Relaxed surfaces of Rh3Te8 (R-3)

Miller indices refer to the conventional cell with roughly a = 9.2 Å, c = 11.0 Å. A slab's termination, or an adsorbate's site, needn't be the most stable one. Unless it was free, the lattice is the bulk crystal's, which may come from another functional.

A (10-11) slab (6 Rh and 16 Te atoms), relaxed in RPBE with the first 11 atoms held:
22
Lattice="6.591 0 0 -0.0924 6.5903 0 0 0 25.9334" pbc="T T F"
Te 0.786 5.424 5.826
Te 2.206 2.228 5.969
Te 5.437 0.867 6.202
Rh 6.48 3.165 6.887
Rh 3 6.463 6.851
Te 3.966 4.004 7.532
Te 2.404 0.739 9.218
Te 0.715 4.013 9.25
Rh 3.157 3.201 10.071
Te 5.599 2.39 10.892
Te 3.91 5.664 10.924
Te 2.276 2.258 12.479
Te 0.633 5.559 12.554
Rh 6.402 3.137 13.364
Rh 3.09 6.41 13.39
Te 5.633 0.67 14.189
Te 3.95 3.959 14.16
Te 2.332 0.474 15.905
Te 0.624 3.742 15.908
Rh 3.145 2.967 16.413
Te 5.441 2.002 17.316
Te 3.789 5.284 17.516

A (10-11) slab with H added as an adsorbate (1 H, 6 Rh and 16 Te atoms), relaxed in RPBE with the first 11 atoms held:
23
Lattice="6.591 0 0 -0.0924 6.5903 0 0 0 25.9334" pbc="T T F"
Te 0.786 5.424 5.826
Te 2.206 2.228 5.969
Te 5.437 0.867 6.202
Rh 6.48 3.165 6.887
Rh 3 6.463 6.851
Te 3.966 4.004 7.532
Te 2.404 0.739 9.218
Te 0.715 4.013 9.25
Rh 3.157 3.201 10.071
Te 5.599 2.39 10.892
Te 3.91 5.664 10.924
Te 2.287 2.291 12.509
Te 0.645 5.56 12.532
Rh 6.394 3.148 13.361
Rh 3.09 6.436 13.384
Te 5.628 0.707 14.215
Te 3.943 3.995 14.153
Te 2.246 0.532 15.838
Te 0.505 3.775 15.946
Rh 3.013 3.005 16.537
Te 5.318 1.952 17.225
Te 3.396 5.405 17.692
H 2.509 2.562 17.964

A (10-11) slab with H added as an adsorbate (1 H, 6 Rh and 16 Te atoms), relaxed in RPBE with the first 11 atoms held:
23
Lattice="6.591 0 0 -0.0924 6.5903 0 0 0 25.9334" pbc="T T F"
Te 3.759 5.321 5.901
Te 5.43 2.042 6.085
Rh 3.122 2.986 6.986
Te 2.315 0.5 7.525
Te 0.605 3.766 7.51
Te 3.943 3.999 9.211
Te 5.608 0.701 9.268
Rh 6.406 3.155 10.068
Rh 3.065 6.45 10.068
Te 2.278 2.311 10.924
Te 0.613 5.608 10.867
Te 5.569 2.435 12.545
Te 3.904 5.723 12.517
Rh 3.129 3.26 13.362
Te 2.346 0.769 14.13
Te 0.713 4.123 14.102
Te 3.977 4.083 15.893
Te 5.662 0.818 16.077
Rh 6.542 3.284 16.494
Rh 3.083 6.573 16.632
Te 2.287 2.355 17.488
Te 0.725 5.627 17.476
H 3.518 6.218 18.114

A (10-11) slab with CH3 added as an adsorbate (1 C, 3 H, 6 Rh and 16 Te atoms), relaxed in RPBE with the first 11 atoms held:
26
Lattice="6.591 0 0 -0.0924 6.5903 0 0 0 25.9334" pbc="T T F"
Te 0.786 5.424 5.826
Te 2.206 2.228 5.969
Te 5.437 0.867 6.202
Rh 6.48 3.165 6.887
Rh 3 6.463 6.851
Te 3.966 4.004 7.532
Te 2.404 0.739 9.218
Te 0.715 4.013 9.25
Rh 3.157 3.201 10.071
Te 5.599 2.39 10.892
Te 3.91 5.664 10.924
Te 2.299 2.303 12.492
Te 0.636 5.587 12.555
Rh 6.408 3.143 13.338
Rh 3.102 6.436 13.379
Te 5.655 0.688 14.189
Te 3.967 4.002 14.175
Te 2.32 0.595 15.863
Te 0.574 3.795 15.898
Rh 3.087 3.027 16.459
Te 5.412 2.189 17.432
Te 3.635 5.33 17.662
H 1.098 5.43 18.746
C 2.084 5.574 19.195
H 2.186 6.577 19.621
H 2.282 4.808 19.953

A (10-11) slab with CH3 added as an adsorbate (1 C, 3 H, 6 Rh and 16 Te atoms), relaxed in RPBE with the first 11 atoms held:
26
Lattice="6.591 0 0 -0.0924 6.5903 0 0 0 25.9334" pbc="T T F"
Te 0.786 5.424 5.826
Te 2.206 2.228 5.969
Te 5.437 0.867 6.202
Rh 6.48 3.165 6.887
Rh 3 6.463 6.851
Te 3.966 4.004 7.532
Te 2.404 0.739 9.218
Te 0.715 4.013 9.25
Rh 3.157 3.201 10.071
Te 5.599 2.39 10.892
Te 3.91 5.664 10.924
Te 2.278 2.282 12.498
Te 0.642 5.547 12.498
Rh 6.385 3.149 13.357
Rh 3.075 6.429 13.379
Te 5.619 0.703 14.197
Te 3.919 3.975 14.176
Te 2.236 0.528 15.818
Te 0.512 3.781 15.92
Rh 3.002 2.994 16.584
Te 5.33 1.902 17.14
Te 3.536 5.437 17.588
H 1.954 1.505 18.644
C 2.335 2.531 18.592
H 1.541 3.234 18.869
H 3.169 2.639 19.296
